Relaxed structures: Ba2CoCuN2

In Ba2CoCuN2, every Cu atom was replaced by Ni, Zn, Ag or Au. Each began in the structure of Ba2CoCuN2, and the atoms and the lattice relaxed within its symmetry.

Ba2CoCuN2 (Pmmm), spin-polarized, relaxed in PBEsol:
{"group": "Pmmm", "cell": {"a": 3.552, "b": 3.713, "c": 8.346}, "sites": [["Ba", "2q", 0, 0, 0.2541], ["Co", "1h", 0.5, 0.5, 0.5], ["Cu", "1f", 0.5, 0.5, 0], ["N", "1b", 0.5, 0, 0], ["N", "1g", 0, 0.5, 0.5]]}

Ba2CoCuN2 (Pmmm), spin-polarized, relaxed in HSE06:
{"group": "Pmmm", "cell": {"a": 3.704, "b": 3.842, "c": 8.223}, "sites": [["Ba", "2q", 0, 0, 0.2491], ["Co", "1h", 0.5, 0.5, 0.5], ["Cu", "1f", 0.5, 0.5, 0], ["N", "1b", 0.5, 0, 0], ["N", "1g", 0, 0.5, 0.5]]}

Ba2CoNiN2 (started in Pmmm), spin-polarized, relaxed in HSE06 (doubtful):
{"group": "Cmmm", "cell": {"a": 7.42, "b": 7.485, "c": 8.318}, "sites": [["Ba", "8m", 0.25, 0.25, 0.2488], ["Co", "2c", 0, 0.5, 0.5], ["Co", "2d", 0, 0, 0.5], ["N", "4h", 0.25, 0, 0.5], ["N", "4i", 0, 0.2506, 0], ["Ni", "2a", 0, 0, 0], ["Ni", "2b", 0, 0.5, 0]]}

Ba2CoZnN2 (Pmmm), spin-polarized, relaxed in HSE06:
{"group": "Pmmm", "cell": {"a": 3.678, "b": 3.97, "c": 8.299}, "sites": [["Ba", "2q", 0, 0, 0.2554], ["Co", "1h", 0.5, 0.5, 0.5], ["N", "1b", 0.5, 0, 0], ["N", "1g", 0, 0.5, 0.5], ["Zn", "1f", 0.5, 0.5, 0]]}

Ba2CoAgN2 (Pmmm), spin-polarized, relaxed in PBEsol:
{"group": "Pmmm", "cell": {"a": 3.545, "b": 4.165, "c": 7.969}, "sites": [["Ag", "1f", 0.5, 0.5, 0], ["Ba", "2q", 0, 0, 0.2569], ["Co", "1h", 0.5, 0.5, 0.5], ["N", "1b", 0.5, 0, 0], ["N", "1g", 0, 0.5, 0.5]]}

Ba2CoAgN2 (Pmmm), spin-polarized, relaxed in HSE06:
{"group": "Pmmm", "cell": {"a": 3.68, "b": 4.243, "c": 7.979}, "sites": [["Ag", "1f", 0.5, 0.5, 0], ["Ba", "2q", 0, 0, 0.2535], ["Co", "1h", 0.5, 0.5, 0.5], ["N", "1b", 0.5, 0, 0], ["N", "1g", 0, 0.5, 0.5]]}

Ba2CoAuN2 (Pmmm), spin-polarized, relaxed in PBEsol:
{"group": "Pmmm", "cell": {"a": 3.549, "b": 4.038, "c": 8.167}, "sites": [["Au", "1f", 0.5, 0.5, 0], ["Ba", "2q", 0, 0, 0.2593], ["Co", "1h", 0.5, 0.5, 0.5], ["N", "1b", 0.5, 0, 0], ["N", "1g", 0, 0.5, 0.5]]}

Ba2CoAuN2 (Pmmm), spin-polarized, relaxed in HSE06:
{"group": "Pmmm", "cell": {"a": 3.695, "b": 4.123, "c": 8.12}, "sites": [["Au", "1f", 0.5, 0.5, 0], ["Ba", "2q", 0, 0, 0.2536], ["Co", "1h", 0.5, 0.5, 0.5], ["N", "1b", 0.5, 0, 0], ["N", "1g", 0, 0.5, 0.5]]}

Ba2CoAuN2 (Pmmm), held on the lattice of Ba2CoCuN2, spin-polarized, relaxed in PBEsol:
{"group": "Pmmm", "cell": {"a": 3.552, "b": 3.713, "c": 8.346}, "sites": [["Au", "1f", 0.5, 0.5, 0], ["Ba", "2q", 0, 0, 0.2645], ["Co", "1h", 0.5, 0.5, 0.5], ["N", "1b", 0.5, 0, 0], ["N", "1g", 0, 0.5, 0.5]]}

Ba2CoAuN2 (Pmmm), held on the lattice of Ba2CoCuN2, spin-polarized, relaxed in HSE06:
{"group": "Pmmm", "cell": {"a": 3.704, "b": 3.843, "c": 8.223}, "sites": [["Au", "1f", 0.5, 0.5, 0], ["Ba", "2q", 0, 0, 0.2545], ["Co", "1h", 0.5, 0.5, 0.5], ["N", "1b", 0.5, 0, 0], ["N", "1g", 0, 0.5, 0.5]]}
